Relaxed structures from a DFT study of Pt on Mo's site beside an adatom of H in free-standing monolayer 2H-MoS2

They can include metastable forms and reference structures, such as a clean host or a free molecule. Learned potentials proposed many of the starting structures, and made any amorphous part.

A slab (HMo35PtS72, net moment 3 μB), relaxed in HSE06:
109
Lattice="18.902 0 0 -9.451 16.3696 0 0 0 19" pbc="T T F"
S 3.19 1.839 7.328
S -0.024 1.988 7.286
S 1.591 4.634 7.335
S -1.598 4.653 7.33
S -7.708 15.331 7.252
S -4.64 15.433 7.333
S 6.332 1.823 7.364
S 9.469 1.816 7.398
S 12.609 1.8 7.433
S 11.032 4.538 7.406
S 14.172 4.53 7.409
S 4.743 4.569 7.365
S 7.89 4.551 7.388
S -3.165 7.301 7.388
S 0 7.324 7.373
S 3.159 7.307 7.381
S 6.307 7.285 7.397
S 9.45 7.273 7.404
S 12.596 7.269 7.4
S -4.726 9.994 7.388
S -1.574 10.015 7.386
S 1.577 10.021 7.398
S 4.722 10.011 7.419
S 7.862 10.004 7.429
S 11.008 9.996 7.409
S -6.267 12.68 7.365
S -3.127 12.717 7.375
S 0.009 12.731 7.399
S 3.147 12.728 7.442
S -1.546 15.453 7.38
S 1.575 15.45 7.421
S 15.752 1.739 7.485
S 6.284 12.736 7.481
S 9.395 12.735 7.455
S 4.693 15.42 7.459
S 7.953 15.525 7.77
Pt 0.488 0.24 8.716
Mo 4.744 2.737 8.893
Mo 7.884 2.729 8.931
Mo 1.595 2.819 8.854
Mo -1.589 2.896 8.901
Mo -3.156 5.49 8.936
Mo 0.001 5.507 8.908
Mo 3.158 5.482 8.912
Mo 6.306 5.458 8.93
Mo 9.454 5.453 8.947
Mo -1.58 8.204 8.933
Mo 1.575 8.201 8.935
Mo 4.724 8.183 8.949
Mo 14.17 8.191 8.943
Mo -6.292 10.897 8.94
Mo -3.149 10.911 8.935
Mo -0.007 10.915 8.947
Mo -7.827 13.567 8.912
Mo -4.7 13.631 8.911
Mo -1.571 13.637 8.936
Mo -6.21 16.335 8.853
Mo -3.125 16.366 8.913
Mo -0.006 16.367 8.95
Mo 11.026 2.723 8.961
Mo 14.169 2.729 8.978
Mo 12.603 5.456 8.952
Mo 7.875 8.176 8.959
Mo 11.026 8.176 8.952
Mo 3.135 10.902 8.971
Mo 6.28 10.888 8.994
Mo 9.444 10.894 8.977
Mo 1.556 13.632 8.973
Mo 4.685 13.615 9.03
Mo 3.115 16.352 8.997
Mo 7.811 13.56 9.094
Mo 6.144 16.283 9.097
S -0.025 1.835 10.339
S 3.152 1.819 10.401
S 1.581 4.572 10.448
S -7.828 15.425 10.381
S 6.295 1.821 10.459
S 9.439 1.82 10.496
S 12.59 1.829 10.525
S 15.792 1.854 10.502
S 4.723 4.54 10.458
S 7.873 4.542 10.484
S 11.025 4.548 10.5
S -1.564 4.631 10.498
S 14.183 4.563 10.501
S -3.154 7.298 10.488
S 0 7.296 10.476
S 3.145 7.272 10.482
S 6.297 7.258 10.495
S 9.454 7.263 10.501
S 12.604 7.273 10.498
S -4.72 10.003 10.492
S -1.583 10.008 10.491
S 1.554 9.994 10.503
S 4.7 9.969 10.522
S 7.876 9.973 10.525
S 11.039 9.987 10.504
S -6.262 12.718 10.477
S -3.148 12.731 10.478
S -0.025 12.723 10.504
S 3.095 12.696 10.543
S 9.504 12.706 10.531
S -4.699 15.459 10.452
S -1.584 15.458 10.485
S 1.524 15.452 10.524
S 6.231 12.646 10.596
S 4.584 15.413 10.624
S 7.747 15.387 10.745
H 6.975 14.916 11.748

A slab (HMo35PtS72, charge -1), relaxed in r2SCAN+rVV10:
109
Lattice="19.0338 0 0 -9.5169 16.4837 0 0 0 19" pbc="T T F"
S 3.189 1.84 7.342
S -0.054 2.027 7.274
S 1.593 4.667 7.342
S -7.789 15.422 7.275
S -4.678 15.528 7.342
S 6.36 1.825 7.379
S 9.521 1.825 7.41
S 12.672 1.817 7.44
S -1.623 4.645 7.364
S 4.762 4.593 7.379
S 7.931 4.578 7.402
S 11.097 4.573 7.417
S 14.259 4.58 7.422
S -3.179 7.346 7.4
S 6.342 7.332 7.41
S 9.51 7.322 7.417
S 12.684 7.322 7.413
S -0.002 7.361 7.391
S 3.178 7.358 7.395
S -4.744 10.056 7.4
S -1.573 10.08 7.401
S 1.598 10.092 7.412
S 4.76 10.089 7.428
S 7.911 10.065 7.439
S 11.097 10.057 7.422
S -6.305 12.754 7.364
S -3.142 12.8 7.391
S 0.023 12.82 7.412
S -1.554 15.556 7.395
S 1.601 15.56 7.428
S 15.804 1.805 7.453
S 3.197 12.834 7.453
S 6.364 12.844 7.486
S 9.466 12.783 7.453
S 4.788 15.572 7.486
S 8.099 15.665 7.763
Pt 0.532 0.307 8.719
Mo 4.758 2.746 8.913
Mo 1.574 2.85 8.868
Mo 17.331 2.85 8.931
Mo -0.004 5.524 8.93
Mo 3.171 5.518 8.934
Mo 11.134 13.583 8.931
Mo -4.734 13.717 8.93
Mo -6.261 16.42 8.868
Mo -3.153 16.469 8.934
Mo 7.924 2.741 8.952
Mo 11.087 2.745 8.979
Mo 14.242 2.757 8.994
Mo -3.176 5.53 8.96
Mo 6.337 5.491 8.951
Mo 9.509 5.489 8.967
Mo 12.679 5.498 8.971
Mo -4.756 8.242 8.964
Mo 4.755 8.245 8.969
Mo 7.922 8.227 8.978
Mo 11.102 8.229 8.971
Mo -1.588 8.256 8.956
Mo 1.587 8.256 8.957
Mo -6.315 10.967 8.96
Mo -3.16 10.979 8.956
Mo 0.005 10.991 8.967
Mo 3.171 10.988 8.988
Mo 6.326 10.978 9.007
Mo 9.509 10.954 8.994
Mo -1.572 13.729 8.957
Mo 1.585 13.734 8.988
Mo 4.762 13.737 9.037
Mo 0.001 16.477 8.969
Mo 3.154 16.471 9.008
Mo 15.791 0.041 9.095
Mo 7.933 13.654 9.095
S -0.048 1.847 10.363
S 3.148 1.816 10.42
S -7.941 15.518 10.362
S 6.323 1.824 10.486
S 9.495 1.829 10.522
S 12.656 1.838 10.548
S -1.588 4.628 10.514
S 1.581 4.596 10.481
S 4.742 4.562 10.486
S 7.915 4.569 10.511
S 11.091 4.581 10.527
S 14.267 4.609 10.527
S -3.169 7.344 10.522
S 0 7.335 10.503
S 3.165 7.324 10.511
S 6.332 7.307 10.522
S 9.513 7.313 10.527
S 12.69 7.326 10.525
S 7.921 10.04 10.548
S 11.126 10.049 10.527
S -4.74 10.065 10.522
S -1.582 10.075 10.519
S 1.579 10.069 10.529
S 4.741 10.052 10.547
S -6.302 12.793 10.514
S -3.164 12.815 10.503
S -0.007 12.815 10.529
S -4.745 15.553 10.482
S -1.591 15.561 10.511
S 1.56 15.561 10.547
S 15.833 1.906 10.561
S 3.154 12.809 10.558
S 6.317 12.766 10.606
S 9.568 12.757 10.561
S 4.698 15.569 10.606
S 7.889 15.542 10.734
H 7.092 15.082 11.726

A slab (HMo35PtS72, charge -1), relaxed in r2SCAN+rVV10:
109
Lattice="19.0338 0 0 -9.5169 16.4837 0 0 0 19" pbc="T T F"
S 3.196 1.844 7.743
S -0.052 2.026 7.684
S 1.596 4.67 7.745
S -7.788 15.424 7.685
S -4.674 15.529 7.745
S 6.366 1.828 7.782
S 9.527 1.826 7.818
S -1.624 4.638 7.776
S 4.767 4.598 7.781
S 7.936 4.581 7.808
S 11.101 4.573 7.828
S 14.262 4.575 7.837
S -3.181 7.343 7.81
S 6.346 7.336 7.817
S 9.512 7.326 7.828
S 12.684 7.322 7.825
S -0.003 7.36 7.798
S 3.18 7.362 7.799
S -4.747 10.056 7.81
S -1.575 10.079 7.808
S 1.597 10.093 7.82
S 4.76 10.093 7.839
S 11.094 10.062 7.837
S -6.312 12.757 7.777
S -3.144 12.799 7.798
S 0.023 12.819 7.82
S -1.551 15.555 7.8
S 1.604 15.558 7.839
S 12.678 1.815 7.855
S 15.806 1.79 7.88
S 7.912 10.071 7.855
S 3.201 12.836 7.871
S 9.454 12.792 7.88
S 6.364 12.851 7.914
S 4.795 15.568 7.914
S 8.106 15.668 8.223
Pt 0.54 0.311 9.123
Mo 4.764 2.749 9.315
Mo 17.333 2.848 9.348
Mo 1.584 2.854 9.271
Mo -0.002 5.522 9.337
Mo 3.174 5.52 9.336
Mo 11.133 13.585 9.349
Mo -4.735 13.719 9.337
Mo -6.252 16.427 9.271
Mo -3.149 16.471 9.337
Mo 7.928 2.743 9.356
Mo 11.09 2.746 9.389
Mo 14.245 2.755 9.413
Mo -3.175 5.528 9.372
Mo 6.34 5.493 9.356
Mo 9.512 5.49 9.376
Mo 12.681 5.498 9.384
Mo -4.755 8.243 9.375
Mo 4.755 8.245 9.376
Mo 7.924 8.229 9.389
Mo 11.103 8.231 9.384
Mo -1.588 8.255 9.364
Mo 1.587 8.256 9.362
Mo -6.316 10.969 9.372
Mo -3.162 10.979 9.364
Mo 0.004 10.99 9.375
Mo 3.168 10.986 9.4
Mo 6.322 10.976 9.424
Mo 9.509 10.957 9.413
Mo -1.573 13.729 9.363
Mo 1.583 13.733 9.401
Mo 0.002 16.477 9.376
Mo 3.151 16.469 9.424
Mo 15.788 0.035 9.538
Mo 4.759 13.736 9.464
Mo 7.925 13.653 9.538
S 3.157 1.822 10.823
S -0.035 1.863 10.777
S -7.92 15.52 10.776
S 6.327 1.826 10.888
S 9.495 1.829 10.93
S -1.584 4.63 10.926
S 1.588 4.6 10.885
S 4.746 4.565 10.888
S 7.916 4.57 10.917
S 11.092 4.581 10.938
S 14.268 4.611 10.941
S -3.168 7.345 10.932
S 0.001 7.333 10.909
S 3.166 7.324 10.916
S 6.332 7.306 10.929
S 9.514 7.313 10.938
S 12.691 7.326 10.937
S 11.128 10.05 10.941
S -4.739 10.066 10.932
S -1.583 10.074 10.927
S 1.575 10.066 10.938
S -6.298 12.795 10.926
S -3.165 12.816 10.91
S -0.011 12.813 10.938
S -4.739 15.558 10.885
S -1.591 15.562 10.916
S 12.655 1.839 10.963
S 15.835 1.908 10.986
S 4.736 10.047 10.958
S 7.92 10.038 10.963
S 6.301 12.745 11.038
S 3.145 12.804 10.975
S 9.57 12.758 10.986
S 1.553 15.561 10.959
S 4.673 15.566 11.038
H 8.833 16.088 11.17
S 7.671 15.417 11.316

A slab (HMo35PtS72, charge -1, net moment 2 μB), relaxed in r2SCAN+rVV10:
109
Lattice="19.0338 0 0 -9.5169 16.4837 0 0 0 19" pbc="T T F"
S 3.201 1.844 7.342
S -0.02 2.059 7.26
S -1.608 4.692 7.339
S 1.608 4.693 7.336
S -7.836 15.44 7.297
S -4.703 15.536 7.35
S 6.366 1.826 7.378
S 9.533 1.82 7.409
S 12.703 1.805 7.438
S 4.772 4.597 7.374
S 7.942 4.573 7.4
S 11.112 4.56 7.416
S 14.276 4.555 7.415
S 6.348 7.329 7.408
S 9.517 7.313 7.416
S 12.688 7.311 7.411
S -3.185 7.354 7.397
S -0.001 7.386 7.38
S 3.182 7.369 7.388
S -4.757 10.063 7.401
S -1.586 10.09 7.398
S 1.587 10.098 7.408
S 4.754 10.083 7.426
S 7.911 10.057 7.441
S 11.094 10.051 7.426
S -6.328 12.766 7.376
S -3.161 12.807 7.394
S 0.007 12.822 7.412
S -1.568 15.557 7.396
S 1.589 15.555 7.432
S 15.877 1.751 7.475
S 3.175 12.817 7.451
S 6.346 12.821 7.489
S 9.46 12.776 7.46
S 4.744 15.524 7.466
S 8.049 15.629 7.783
Pt 0.506 0.348 8.743
Mo 4.768 2.752 8.911
Mo -1.6 2.915 8.909
Mo 1.607 2.876 8.864
Mo 3.181 5.534 8.927
Mo 6.346 5.488 8.948
Mo 0.001 5.558 8.921
Mo 11.113 13.597 8.946
Mo -4.752 13.723 8.937
Mo -6.281 16.438 8.878
Mo -3.163 16.472 8.935
Mo 7.936 2.738 8.95
Mo 11.107 2.733 8.977
Mo 14.28 2.736 8.988
Mo -3.175 5.529 8.951
Mo 9.521 5.48 8.965
Mo 12.696 5.483 8.968
Mo -4.76 8.244 8.962
Mo 4.756 8.244 8.966
Mo 7.928 8.219 8.978
Mo 11.107 8.218 8.972
Mo -1.59 8.266 8.951
Mo 1.586 8.266 8.951
Mo 9.507 10.945 8.999
Mo -6.327 10.969 8.965
Mo -3.173 10.985 8.957
Mo -0.007 10.995 8.966
Mo 3.159 10.98 8.989
Mo 6.317 10.961 9.009
Mo -1.586 13.731 8.958
Mo 1.571 13.726 8.991
Mo 4.732 13.71 9.041
Mo -0.006 16.475 8.97
Mo 3.15 16.462 9.01
Mo 7.916 13.625 9.103
Mo 6.233 16.392 9.089
S 3.16 1.834 10.424
S -0.016 1.913 10.381
S -7.97 15.535 10.377
S 6.33 1.828 10.485
S 9.507 1.826 10.522
S 12.69 1.833 10.546
S 15.917 1.85 10.517
S 1.595 4.628 10.473
S 4.75 4.569 10.482
S 7.925 4.564 10.508
S 11.107 4.569 10.523
S 14.29 4.583 10.522
S -1.574 4.664 10.513
S -3.172 7.347 10.514
S 3.167 7.332 10.508
S 6.336 7.302 10.519
S 9.52 7.302 10.527
S 12.697 7.312 10.523
S 0 7.355 10.501
S 4.732 10.041 10.549
S 11.123 10.038 10.53
S -4.75 10.067 10.523
S -1.593 10.08 10.519
S 1.567 10.069 10.529
S -6.318 12.799 10.52
S -3.179 12.82 10.506
S -0.023 12.815 10.532
S -4.76 15.564 10.484
S -1.602 15.563 10.512
S 1.546 15.558 10.547
S 7.919 10.027 10.55
S 6.296 12.737 10.612
S 9.56 12.744 10.573
S 3.13 12.79 10.565
S 4.655 15.526 10.629
S 7.856 15.488 10.741
H 7.067 15.024 11.74

A slab (HMo35PtS72, charge -1), relaxed in HSE06:
109
Lattice="18.902 0 0 -9.451 16.3696 0 0 0 19" pbc="T T F"
S -0.058 2.023 7.287
S -7.728 15.307 7.287
S -4.639 15.418 7.35
S 3.166 1.828 7.351
S 6.317 1.813 7.388
S 9.455 1.813 7.422
S 7.876 4.547 7.413
S 11.019 4.542 7.43
S -1.615 4.619 7.375
S 1.582 4.643 7.35
S 4.729 4.563 7.389
S 14.158 4.552 7.435
S -3.157 7.298 7.412
S -0.001 7.314 7.403
S 3.157 7.312 7.407
S 6.298 7.282 7.422
S 9.443 7.271 7.43
S 12.596 7.272 7.425
S -4.709 9.986 7.411
S -1.56 10.012 7.413
S 1.589 10.025 7.425
S 4.728 10.021 7.442
S 11.021 9.985 7.435
S -6.258 12.661 7.374
S -3.117 12.711 7.402
S 0.026 12.733 7.425
S -1.54 15.448 7.406
S 1.593 15.453 7.442
S 12.582 1.805 7.453
S 15.688 1.796 7.467
S 7.855 9.993 7.453
S 3.179 12.748 7.468
S 9.399 12.688 7.466
S 6.322 12.755 7.501
S 4.756 15.467 7.501
S 8.046 15.558 7.769
Pt 0.53 0.305 8.715
Mo 4.725 2.728 8.913
Mo 1.562 2.838 8.868
Mo 17.207 2.834 8.933
Mo -0.003 5.49 8.933
Mo 3.149 5.483 8.935
Mo 11.058 13.484 8.932
Mo -4.698 13.622 8.932
Mo -6.211 16.303 8.868
Mo -3.128 16.355 8.935
Mo 7.869 2.722 8.954
Mo 11.008 2.728 8.983
Mo 14.139 2.742 8.999
Mo -3.156 5.497 8.963
Mo 6.292 5.453 8.954
Mo 9.442 5.451 8.971
Mo 12.589 5.462 8.976
Mo -4.722 8.187 8.968
Mo -1.576 8.201 8.96
Mo 1.577 8.202 8.961
Mo 4.722 8.189 8.974
Mo 7.867 8.169 8.983
Mo 11.025 8.171 8.976
Mo -6.268 10.888 8.963
Mo -3.136 10.904 8.96
Mo 0.007 10.917 8.972
Mo 3.151 10.914 8.995
Mo 6.283 10.902 9.014
Mo 9.444 10.873 8.999
Mo -1.559 13.634 8.96
Mo 1.577 13.641 8.995
Mo 4.732 13.645 9.044
Mo 0.003 16.364 8.974
Mo 3.132 16.36 9.014
Mo 15.683 0.049 9.1
Mo 7.884 13.557 9.1
S -0.045 1.839 10.351
S 3.124 1.803 10.408
S -7.88 15.41 10.35
S 6.277 1.812 10.479
S 9.427 1.817 10.518
S 12.566 1.829 10.546
S 4.708 4.53 10.479
S 7.858 4.537 10.506
S -1.578 4.6 10.508
S 1.572 4.569 10.475
S 11.013 4.551 10.524
S 14.167 4.582 10.523
S -3.147 7.297 10.518
S 0.001 7.286 10.499
S 3.144 7.275 10.507
S 6.287 7.255 10.518
S 9.447 7.262 10.524
S 12.602 7.276 10.522
S -4.705 9.996 10.518
S -1.569 10.007 10.515
S 1.569 10.001 10.526
S 4.709 9.983 10.545
S 7.867 9.967 10.546
S 11.051 9.978 10.523
S -6.256 12.703 10.508
S -3.141 12.727 10.498
S -0.006 12.728 10.526
S -4.707 15.445 10.475
S -1.579 15.454 10.506
S 1.549 15.455 10.545
S 15.72 1.901 10.556
S 3.135 12.723 10.556
S 6.276 12.678 10.604
S 9.507 12.663 10.556
S 4.667 15.465 10.605
S 7.833 15.436 10.725
H 7.036 14.975 11.713

A slab (HMo35PtS72, charge -1), relaxed in HSE06:
109
Lattice="18.902 0 0 -9.451 16.3696 0 0 0 19" pbc="T T F"
S -0.056 2.02 7.699
S -7.729 15.31 7.7
S 3.171 1.83 7.755
S 6.32 1.814 7.79
S 9.459 1.813 7.824
S 7.879 4.549 7.815
S 11.022 4.542 7.834
S 14.161 4.546 7.845
S -1.616 4.61 7.786
S 1.583 4.642 7.754
S 4.731 4.566 7.79
S -3.159 7.295 7.818
S -0.004 7.311 7.807
S 3.157 7.313 7.808
S 6.3 7.285 7.824
S 9.445 7.274 7.834
S 12.595 7.272 7.831
S -4.713 9.986 7.818
S -1.563 10.01 7.817
S 1.587 10.025 7.829
S 4.727 10.024 7.847
S 11.018 9.99 7.845
S -6.266 12.665 7.786
S -3.121 12.711 7.807
S 0.025 12.731 7.829
S -4.639 15.419 7.754
S -1.539 15.447 7.808
S 1.594 15.451 7.847
S 12.587 1.803 7.863
S 15.691 1.781 7.89
S 7.855 9.999 7.863
S 9.388 12.698 7.89
S 3.182 12.75 7.88
S 6.323 12.762 7.923
S 4.763 15.464 7.923
S 8.049 15.56 8.221
Pt 0.534 0.308 9.122
Mo 4.729 2.73 9.315
Mo 1.571 2.84 9.275
Mo 17.208 2.83 9.35
Mo -0.003 5.487 9.339
Mo 3.151 5.484 9.337
Mo 11.055 13.486 9.35
Mo -4.7 13.623 9.339
Mo -6.205 16.309 9.274
Mo -3.126 16.355 9.337
Mo 7.871 2.724 9.355
Mo 11.009 2.728 9.388
Mo 14.141 2.739 9.413
Mo -3.156 5.494 9.372
Mo 6.294 5.455 9.355
Mo 9.443 5.452 9.374
Mo 12.59 5.462 9.382
Mo -4.723 8.186 9.374
Mo -1.578 8.199 9.364
Mo 1.576 8.201 9.363
Mo 4.722 8.189 9.376
Mo 7.867 8.17 9.388
Mo 11.025 8.172 9.382
Mo -6.27 10.889 9.372
Mo -3.139 10.903 9.364
Mo 0.004 10.915 9.375
Mo 3.148 10.912 9.401
Mo 6.279 10.9 9.424
Mo 9.443 10.877 9.413
Mo -1.561 13.633 9.363
Mo 1.573 13.639 9.401
Mo 0.002 16.364 9.376
Mo 3.128 16.357 9.424
Mo 15.678 0.042 9.539
Mo 4.729 13.643 9.465
Mo 7.875 13.555 9.539
S 3.133 1.808 10.814
S -0.036 1.853 10.767
S -7.863 15.411 10.766
S 6.282 1.813 10.88
S 9.427 1.817 10.92
S 4.712 4.533 10.88
S 7.86 4.538 10.907
S -1.577 4.602 10.919
S 1.577 4.573 10.88
S 11.012 4.551 10.928
S 14.166 4.583 10.932
S -3.147 7.297 10.924
S 0 7.285 10.903
S 3.144 7.275 10.908
S 6.287 7.255 10.92
S 9.447 7.261 10.928
S 12.602 7.276 10.927
S -4.705 9.995 10.924
S -1.571 10.006 10.919
S 1.565 9.998 10.93
S 11.052 9.976 10.932
S -6.253 12.703 10.919
S -3.142 12.727 10.902
S -0.01 12.726 10.93
S -4.702 15.448 10.88
S -1.578 15.454 10.908
S 12.562 1.828 10.955
S 15.719 1.902 10.978
S 4.704 9.978 10.951
S 7.864 9.965 10.955
S 3.126 12.717 10.967
S 6.26 12.657 11.031
S 9.507 12.662 10.979
S 1.542 15.454 10.951
S 4.64 15.462 11.031
H 8.778 15.979 11.19
S 7.616 15.309 11.301

A slab (HMo35PtS72, charge -1, net moment 2 μB), relaxed in HSE06:
109
Lattice="18.902 0 0 -9.451 16.3696 0 0 0 19" pbc="T T F"
S 3.179 1.831 7.343
S -0.019 2.064 7.261
S -1.597 4.686 7.328
S 1.598 4.671 7.336
S -7.775 15.325 7.3
S 6.324 1.814 7.381
S 9.47 1.808 7.414
S 12.619 1.792 7.445
S 7.889 4.54 7.403
S 11.037 4.528 7.421
S 14.18 4.525 7.42
S 4.74 4.566 7.377
S -3.163 7.313 7.399
S 0.002 7.346 7.381
S 3.163 7.322 7.391
S 6.306 7.277 7.412
S 9.453 7.26 7.42
S 12.603 7.26 7.414
S -4.722 9.996 7.404
S -1.574 10.027 7.401
S 1.578 10.033 7.412
S 4.723 10.014 7.431
S 7.856 9.983 7.447
S 11.02 9.978 7.43
S -6.283 12.674 7.379
S -3.138 12.722 7.398
S 0.009 12.737 7.416
S -4.667 15.428 7.351
S 1.58 15.448 7.438
S -1.555 15.451 7.4
S 15.772 1.73 7.49
S 3.156 12.73 7.458
S 6.307 12.732 7.5
S 9.393 12.678 7.467
S 4.71 15.412 7.47
S 8.01 15.527 7.799
Pt 0.491 0.342 8.719
Mo 4.735 2.732 8.905
Mo 7.882 2.719 8.946
Mo -1.587 2.931 8.898
Mo 1.592 2.862 8.853
Mo 6.304 5.449 8.943
Mo -3.152 5.503 8.944
Mo 0.003 5.532 8.913
Mo 3.161 5.498 8.921
Mo -1.578 8.216 8.946
Mo 1.577 8.214 8.946
Mo 11.033 13.495 8.94
Mo -4.718 13.631 8.931
Mo -6.238 16.319 8.87
Mo -3.14 16.359 8.93
Mo 11.033 2.714 8.974
Mo 14.184 2.72 8.984
Mo 9.457 5.44 8.961
Mo 12.611 5.445 8.963
Mo -4.727 8.192 8.958
Mo 4.726 8.187 8.962
Mo 7.874 8.157 8.974
Mo 11.032 8.158 8.967
Mo -6.28 10.891 8.96
Mo -3.15 10.912 8.953
Mo -0.006 10.923 8.962
Mo 3.139 10.904 8.986
Mo 6.276 10.882 9.008
Mo 9.444 10.861 8.996
Mo -1.575 13.639 8.954
Mo 1.561 13.632 8.988
Mo 4.7 13.613 9.043
Mo 3.129 16.347 9.01
Mo -0.006 16.363 8.966
Mo 7.87 13.523 9.107
Mo 6.176 16.266 9.098
S -0.018 1.906 10.35
S 3.133 1.82 10.405
S -7.919 15.43 10.352
S 6.285 1.816 10.472
S 9.442 1.814 10.51
S 12.606 1.823 10.535
S 15.82 1.846 10.5
S 4.717 4.537 10.468
S 7.871 4.532 10.496
S 11.033 4.538 10.511
S 1.583 4.601 10.456
S 14.195 4.555 10.508
S -1.56 4.653 10.506
S 6.293 7.248 10.508
S 9.457 7.248 10.515
S -3.149 7.304 10.501
S 0.003 7.312 10.487
S 3.146 7.283 10.495
S 12.612 7.261 10.511
S -4.714 9.999 10.511
S -1.581 10.015 10.506
S 1.557 10.003 10.518
S 4.701 9.97 10.538
S 7.866 9.951 10.54
S 11.051 9.964 10.518
S -6.273 12.708 10.507
S -3.157 12.734 10.494
S -0.023 12.729 10.521
S -4.728 15.457 10.471
S -1.591 15.458 10.5
S 1.534 15.451 10.537
S 6.254 12.643 10.604
S 9.502 12.643 10.564
S 3.107 12.699 10.556
S 4.612 15.411 10.632
S 7.8 15.372 10.735
H 7.027 14.903 11.739

A slab (HMo35PtS72, charge -2, net moment 1 μB), relaxed in r2SCAN+rVV10:
109
Lattice="19.0338 0 0 -9.5169 16.4837 0 0 0 19" pbc="T T F"
S -0.053 2.024 7.288
S 1.595 4.672 7.347
S -7.79 15.424 7.289
S -4.673 15.527 7.348
S 3.197 1.845 7.351
S 6.365 1.825 7.386
S 9.526 1.823 7.416
S 12.68 1.812 7.445
S 4.764 4.598 7.385
S 7.934 4.579 7.409
S 11.102 4.572 7.424
S 14.266 4.574 7.429
S -1.617 4.657 7.364
S -3.18 7.347 7.407
S 6.343 7.336 7.416
S 9.512 7.327 7.424
S 12.685 7.322 7.42
S -0.003 7.366 7.396
S 3.175 7.361 7.399
S -4.744 10.056 7.407
S -1.576 10.078 7.405
S 1.59 10.09 7.416
S 4.751 10.085 7.432
S 7.91 10.073 7.445
S 11.095 10.066 7.429
S -6.294 12.754 7.365
S -3.14 12.797 7.397
S 0.017 12.815 7.416
S -1.554 15.551 7.399
S 1.593 15.553 7.432
S 15.824 1.79 7.466
S 3.179 12.823 7.454
S 6.335 12.83 7.479
S 9.463 12.806 7.465
S 4.762 15.552 7.478
S 8.049 15.636 7.769
Pt 0.563 0.324 8.747
Mo 4.764 2.749 8.92
Mo 1.597 2.863 8.877
Mo 17.358 2.871 8.932
Mo -0.006 5.532 8.936
Mo 3.169 5.526 8.939
Mo 11.164 13.595 8.933
Mo -4.729 13.711 8.937
Mo -6.239 16.433 8.877
Mo -3.146 16.463 8.939
Mo 7.93 2.741 8.956
Mo 11.093 2.742 8.983
Mo 14.254 2.748 8.998
Mo -3.171 5.531 8.965
Mo 6.34 5.495 8.956
Mo 9.513 5.491 8.972
Mo 12.684 5.497 8.977
Mo -4.755 8.243 8.971
Mo 4.751 8.245 8.974
Mo 7.923 8.234 8.983
Mo 11.103 8.234 8.977
Mo -1.589 8.258 8.963
Mo 1.585 8.259 8.962
Mo -6.312 10.971 8.966
Mo -3.159 10.978 8.963
Mo 0 10.988 8.973
Mo 3.16 10.983 8.994
Mo 6.313 10.975 9.011
Mo 9.507 10.967 8.998
Mo -1.572 13.725 8.962
Mo 1.576 13.727 8.994
Mo 4.737 13.723 9.039
Mo 0 16.474 8.974
Mo 3.145 16.461 9.011
Mo 15.76 0 9.088
Mo 7.884 13.647 9.088
S 3.16 1.824 10.429
S -0.042 1.861 10.375
S -7.926 15.516 10.375
S 6.33 1.824 10.49
S 9.5 1.827 10.526
S 15.855 1.885 10.55
S -1.584 4.635 10.524
S 1.586 4.606 10.488
S 4.745 4.568 10.49
S 7.918 4.57 10.514
S 11.096 4.579 10.53
S 14.274 4.601 10.53
S -3.169 7.344 10.527
S -0.001 7.339 10.51
S 3.163 7.327 10.518
S 6.334 7.311 10.526
S 9.515 7.317 10.53
S 12.691 7.325 10.53
S -4.741 10.065 10.528
S -1.584 10.074 10.527
S 1.572 10.067 10.537
S 11.122 10.059 10.53
S -6.295 12.793 10.524
S -3.161 12.812 10.51
S -0.012 12.81 10.537
S -4.734 15.553 10.489
S -1.589 15.557 10.518
S 12.665 1.833 10.55
S 4.732 10.049 10.552
S 7.92 10.049 10.55
S 3.138 12.8 10.566
S 6.291 12.756 10.613
S 9.561 12.785 10.552
S 1.552 15.556 10.552
S 4.675 15.552 10.614
S 7.864 15.529 10.713
H 7.072 15.071 11.712
